Relaxed structures from a DFT study of CH2NHC adsorbed on Ir(111)

They can include metastable forms and reference structures, such as a clean host or a free molecule. Learned potentials proposed many of the starting structures, and made any amorphous part.

A slab (C2H3Ir96N), relaxed in rev-vdW-DF2 with the first 64 atoms held:
102
Lattice="10.9144 0 0 -5.4572 9.4522 0 0 0 27.5" pbc="T T F"
Ir 1.364 0.788 6
Ir 4.093 0.788 6
Ir 6.822 0.788 6
Ir 9.55 0.788 6
Ir 0 3.151 6
Ir 2.729 3.151 6
Ir 5.457 3.151 6
Ir 8.186 3.151 6
Ir -1.364 5.514 6
Ir 1.364 5.514 6
Ir 4.093 5.514 6
Ir 6.822 5.514 6
Ir -2.729 7.877 6
Ir 0 7.877 6
Ir 2.729 7.877 6
Ir 5.457 7.877 6
Ir 0 0 8.228
Ir 2.729 0 8.228
Ir 5.457 0 8.228
Ir 8.186 0 8.228
Ir -1.364 2.363 8.228
Ir 1.364 2.363 8.228
Ir 4.093 2.363 8.228
Ir 6.822 2.363 8.228
Ir -2.729 4.726 8.228
Ir 0 4.726 8.228
Ir 2.729 4.726 8.228
Ir 5.457 4.726 8.228
Ir -4.093 7.089 8.228
Ir -1.364 7.089 8.228
Ir 1.364 7.089 8.228
Ir 4.093 7.089 8.228
Ir 0 1.575 10.456
Ir 2.729 1.575 10.456
Ir 5.457 1.575 10.456
Ir 8.186 1.575 10.456
Ir -1.364 3.938 10.456
Ir 1.364 3.938 10.456
Ir 4.093 3.938 10.456
Ir 6.822 3.938 10.456
Ir -2.729 6.301 10.456
Ir 0 6.301 10.456
Ir 2.729 6.301 10.456
Ir 5.457 6.301 10.456
Ir -4.093 8.665 10.456
Ir -1.364 8.665 10.456
Ir 1.364 8.665 10.456
Ir 4.093 8.665 10.456
Ir 1.364 0.788 12.684
Ir 4.093 0.788 12.684
Ir 6.822 0.788 12.684
Ir 9.55 0.788 12.684
Ir 0 3.151 12.684
Ir 2.729 3.151 12.684
Ir 5.457 3.151 12.684
Ir 8.186 3.151 12.684
Ir -1.364 5.514 12.684
Ir 1.364 5.514 12.684
Ir 4.093 5.514 12.684
Ir 6.822 5.514 12.684
Ir -2.729 7.877 12.684
Ir 0 7.877 12.684
Ir 2.729 7.877 12.684
Ir 5.457 7.877 12.684
Ir 2.733 0 14.9
Ir -1.362 2.362 14.894
Ir 1.375 2.367 14.897
Ir 4.107 2.378 14.916
Ir 6.819 2.356 14.882
Ir -2.73 4.736 14.914
Ir 0.001 4.725 14.906
Ir 2.75 4.723 14.914
Ir 5.467 4.719 14.879
Ir -4.083 7.083 14.91
Ir -1.381 7.075 14.914
Ir 1.359 7.078 14.901
Ir 4.11 7.079 14.925
Ir -0.007 9.447 14.898
Ir 2.726 9.446 14.897
Ir -5.452 9.451 14.894
Ir 5.465 1.514 17.078
Ir 8.202 1.549 17.083
Ir 0.016 1.574 17.079
Ir 2.745 1.586 17.084
Ir 6.932 3.845 17.108
Ir -1.324 3.915 17.085
Ir 1.384 3.931 17.091
Ir -0.011 6.293 17.088
Ir 2.687 6.319 17.081
Ir 5.429 6.385 17.105
Ir -4.081 8.704 17.072
Ir -1.367 8.654 17.081
Ir 1.366 8.653 17.08
Ir 4.088 8.686 17.078
Ir 4.082 3.925 17.226
Ir -2.732 6.293 17.253
C 5.616 4.66 18.309
N 5.976 5.741 19.134
C -3.486 6.08 19.234
H -2.956 5.27 19.754
H -3.412 7.024 19.788
H 5.339 6.042 19.881

A slab (C2H3Ir96N), relaxed in rev-vdW-DF2 with the first 64 atoms held:
102
Lattice="10.9144 0 0 -5.4572 9.4522 0 0 0 27.5" pbc="T T F"
Ir 1.364 0.788 6
Ir 4.093 0.788 6
Ir 6.822 0.788 6
Ir 9.55 0.788 6
Ir 0 3.151 6
Ir 2.729 3.151 6
Ir 5.457 3.151 6
Ir 8.186 3.151 6
Ir -1.364 5.514 6
Ir 1.364 5.514 6
Ir 4.093 5.514 6
Ir 6.822 5.514 6
Ir -2.729 7.877 6
Ir 0 7.877 6
Ir 2.729 7.877 6
Ir 5.457 7.877 6
Ir 0 0 8.228
Ir 2.729 0 8.228
Ir 5.457 0 8.228
Ir 8.186 0 8.228
Ir -1.364 2.363 8.228
Ir 1.364 2.363 8.228
Ir 4.093 2.363 8.228
Ir 6.822 2.363 8.228
Ir -2.729 4.726 8.228
Ir 0 4.726 8.228
Ir 2.729 4.726 8.228
Ir 5.457 4.726 8.228
Ir -4.093 7.089 8.228
Ir -1.364 7.089 8.228
Ir 1.364 7.089 8.228
Ir 4.093 7.089 8.228
Ir 0 1.575 10.456
Ir 2.729 1.575 10.456
Ir 5.457 1.575 10.456
Ir 8.186 1.575 10.456
Ir -1.364 3.938 10.456
Ir 1.364 3.938 10.456
Ir 4.093 3.938 10.456
Ir 6.822 3.938 10.456
Ir -2.729 6.301 10.456
Ir 0 6.301 10.456
Ir 2.729 6.301 10.456
Ir 5.457 6.301 10.456
Ir -4.093 8.665 10.456
Ir -1.364 8.665 10.456
Ir 1.364 8.665 10.456
Ir 4.093 8.665 10.456
Ir 1.364 0.788 12.684
Ir 4.093 0.788 12.684
Ir 6.822 0.788 12.684
Ir 9.55 0.788 12.684
Ir 0 3.151 12.684
Ir 2.729 3.151 12.684
Ir 5.457 3.151 12.684
Ir 8.186 3.151 12.684
Ir -1.364 5.514 12.684
Ir 1.364 5.514 12.684
Ir 4.093 5.514 12.684
Ir 6.822 5.514 12.684
Ir -2.729 7.877 12.684
Ir 0 7.877 12.684
Ir 2.729 7.877 12.684
Ir 5.457 7.877 12.684
Ir -1.363 2.368 14.893
Ir 1.368 2.363 14.902
Ir 4.096 2.356 14.894
Ir 6.824 2.365 14.901
Ir -2.718 4.742 14.928
Ir -0.005 4.737 14.902
Ir 2.731 4.723 14.893
Ir 5.467 4.725 14.893
Ir -4.077 7.084 14.917
Ir -1.368 7.084 14.904
Ir 1.36 7.087 14.893
Ir 4.096 7.085 14.905
Ir -5.452 9.448 14.896
Ir -2.725 9.434 14.899
Ir 0.004 9.433 14.903
Ir 2.729 9.449 14.895
Ir 0.007 1.568 17.081
Ir 2.744 1.57 17.081
Ir 5.462 1.563 17.083
Ir 8.198 1.571 17.08
Ir -1.341 3.884 17.078
Ir 1.38 3.926 17.086
Ir 4.102 3.925 17.078
Ir 6.815 3.912 17.076
Ir 2.74 6.289 17.086
Ir 5.442 6.286 17.076
Ir -4.123 8.689 17.078
Ir 1.418 8.678 17.075
Ir 4.106 8.66 17.081
Ir 0.084 6.259 17.159
Ir -1.349 8.72 17.156
Ir -2.791 6.26 17.28
C -1.255 7.102 18.376
C -2.897 6.147 19.421
N -1.669 6.908 19.657
H -2.834 5.109 19.777
H -3.792 6.658 19.797
H -1.016 6.733 20.423

A slab (C2H3Ir96N), relaxed in rev-vdW-DF2 with the first 64 atoms held:
102
Lattice="10.9144 0 0 -5.4572 9.4522 0 0 0 27.5" pbc="T T F"
Ir 1.364 0.788 6
Ir 4.093 0.788 6
Ir 6.822 0.788 6
Ir 9.55 0.788 6
Ir 0 3.151 6
Ir 2.729 3.151 6
Ir 5.457 3.151 6
Ir 8.186 3.151 6
Ir -1.364 5.514 6
Ir 1.364 5.514 6
Ir 4.093 5.514 6
Ir 6.822 5.514 6
Ir -2.729 7.877 6
Ir 0 7.877 6
Ir 2.729 7.877 6
Ir 5.457 7.877 6
Ir 0 0 8.228
Ir 2.729 0 8.228
Ir 5.457 0 8.228
Ir 8.186 0 8.228
Ir -1.364 2.363 8.228
Ir 1.364 2.363 8.228
Ir 4.093 2.363 8.228
Ir 6.822 2.363 8.228
Ir -2.729 4.726 8.228
Ir 0 4.726 8.228
Ir 2.729 4.726 8.228
Ir 5.457 4.726 8.228
Ir -4.093 7.089 8.228
Ir -1.364 7.089 8.228
Ir 1.364 7.089 8.228
Ir 4.093 7.089 8.228
Ir 0 1.575 10.456
Ir 2.729 1.575 10.456
Ir 5.457 1.575 10.456
Ir 8.186 1.575 10.456
Ir -1.364 3.938 10.456
Ir 1.364 3.938 10.456
Ir 4.093 3.938 10.456
Ir 6.822 3.938 10.456
Ir -2.729 6.301 10.456
Ir 0 6.301 10.456
Ir 2.729 6.301 10.456
Ir 5.457 6.301 10.456
Ir -4.093 8.665 10.456
Ir -1.364 8.665 10.456
Ir 1.364 8.665 10.456
Ir 4.093 8.665 10.456
Ir 1.364 0.788 12.684
Ir 4.093 0.788 12.684
Ir 6.822 0.788 12.684
Ir 9.55 0.788 12.684
Ir 0 3.151 12.684
Ir 2.729 3.151 12.684
Ir 5.457 3.151 12.684
Ir 8.186 3.151 12.684
Ir -1.364 5.514 12.684
Ir 1.364 5.514 12.684
Ir 4.093 5.514 12.684
Ir 6.822 5.514 12.684
Ir -2.729 7.877 12.684
Ir 0 7.877 12.684
Ir 2.729 7.877 12.684
Ir 5.457 7.877 12.684
Ir 0.002 0.025 14.917
Ir -1.353 2.364 14.91
Ir 1.368 2.361 14.899
Ir 4.095 2.361 14.897
Ir 6.828 2.36 14.897
Ir -2.712 4.72 14.915
Ir 0.018 4.719 14.896
Ir 2.733 4.733 14.878
Ir 5.458 4.732 14.893
Ir -4.092 7.096 14.898
Ir -1.347 7.068 14.916
Ir 1.351 7.07 14.922
Ir 4.085 7.096 14.899
Ir -2.728 9.445 14.91
Ir 0 9.437 14.896
Ir 2.729 9.447 14.905
Ir 2.794 1.528 17.083
Ir 8.146 1.541 17.088
Ir 5.469 1.562 17.078
Ir 1.479 3.909 17.126
Ir 4.104 3.941 17.074
Ir 6.79 3.934 17.075
Ir -1.476 3.978 17.125
Ir -2.768 6.32 17.067
Ir 2.741 6.29 17.074
Ir 5.449 6.305 17.077
Ir -1.353 8.645 17.09
Ir 1.362 8.645 17.085
Ir -4.106 8.677 17.086
Ir 4.097 8.671 17.083
Ir 0 1.543 17.252
Ir -0.007 6.278 17.251
C 0.127 3.218 18.359
N -0.653 4.088 19.133
C -0.204 5.515 19.232
H 0.766 5.555 19.748
H -0.978 6.056 19.791
H -1.253 3.705 19.872

A slab (C2H3Ir96N), relaxed in rev-vdW-DF2 with the first 64 atoms held:
102
Lattice="10.9144 0 0 -5.4572 9.4522 0 0 0 27.5" pbc="T T F"
Ir 1.364 0.788 6
Ir 4.093 0.788 6
Ir 6.822 0.788 6
Ir 9.55 0.788 6
Ir 0 3.151 6
Ir 2.729 3.151 6
Ir 5.457 3.151 6
Ir 8.186 3.151 6
Ir -1.364 5.514 6
Ir 1.364 5.514 6
Ir 4.093 5.514 6
Ir 6.822 5.514 6
Ir -2.729 7.877 6
Ir 0 7.877 6
Ir 2.729 7.877 6
Ir 5.457 7.877 6
Ir 0 0 8.228
Ir 2.729 0 8.228
Ir 5.457 0 8.228
Ir 8.186 0 8.228
Ir -1.364 2.363 8.228
Ir 1.364 2.363 8.228
Ir 4.093 2.363 8.228
Ir 6.822 2.363 8.228
Ir -2.729 4.726 8.228
Ir 0 4.726 8.228
Ir 2.729 4.726 8.228
Ir 5.457 4.726 8.228
Ir -4.093 7.089 8.228
Ir -1.364 7.089 8.228
Ir 1.364 7.089 8.228
Ir 4.093 7.089 8.228
Ir 0 1.575 10.456
Ir 2.729 1.575 10.456
Ir 5.457 1.575 10.456
Ir 8.186 1.575 10.456
Ir -1.364 3.938 10.456
Ir 1.364 3.938 10.456
Ir 4.093 3.938 10.456
Ir 6.822 3.938 10.456
Ir -2.729 6.301 10.456
Ir 0 6.301 10.456
Ir 2.729 6.301 10.456
Ir 5.457 6.301 10.456
Ir -4.093 8.665 10.456
Ir -1.364 8.665 10.456
Ir 1.364 8.665 10.456
Ir 4.093 8.665 10.456
Ir 1.364 0.788 12.684
Ir 4.093 0.788 12.684
Ir 6.822 0.788 12.684
Ir 9.55 0.788 12.684
Ir 0 3.151 12.684
Ir 2.729 3.151 12.684
Ir 5.457 3.151 12.684
Ir 8.186 3.151 12.684
Ir -1.364 5.514 12.684
Ir 1.364 5.514 12.684
Ir 4.093 5.514 12.684
Ir 6.822 5.514 12.684
Ir -2.729 7.877 12.684
Ir 0 7.877 12.684
Ir 2.729 7.877 12.684
Ir 5.457 7.877 12.684
Ir 0.005 0 14.899
Ir -1.357 2.361 14.882
Ir 1.363 2.367 14.9
Ir 4.098 2.362 14.89
Ir 6.833 2.365 14.9
Ir -2.712 4.731 14.907
Ir -0.002 4.733 14.925
Ir 2.724 4.732 14.899
Ir 5.466 4.728 14.9
Ir -4.092 7.092 14.88
Ir -1.357 7.071 14.922
Ir 1.359 7.081 14.913
Ir 4.095 7.091 14.903
Ir -2.722 9.443 14.901
Ir 0.007 9.439 14.899
Ir 2.735 9.449 14.902
Ir 0.011 1.582 17.075
Ir 2.747 1.569 17.077
Ir 5.477 1.567 17.079
Ir 8.216 1.584 17.08
Ir 1.424 3.905 17.085
Ir 4.106 3.933 17.079
Ir 6.79 3.914 17.082
Ir 2.768 6.299 17.077
Ir 5.491 6.302 17.076
Ir -4.073 8.653 17.077
Ir -1.353 8.707 17.082
Ir 1.389 8.674 17.074
Ir 4.113 8.667 17.082
Ir -1.364 3.894 17.176
Ir -2.757 6.313 17.18
Ir 0.089 6.334 17.33
C -1.423 5.456 18.437
C 0.253 6.365 19.462
N -1.032 5.712 19.715
H 1.11 5.774 19.812
H 0.284 7.397 19.837
H -1.201 5.056 20.479
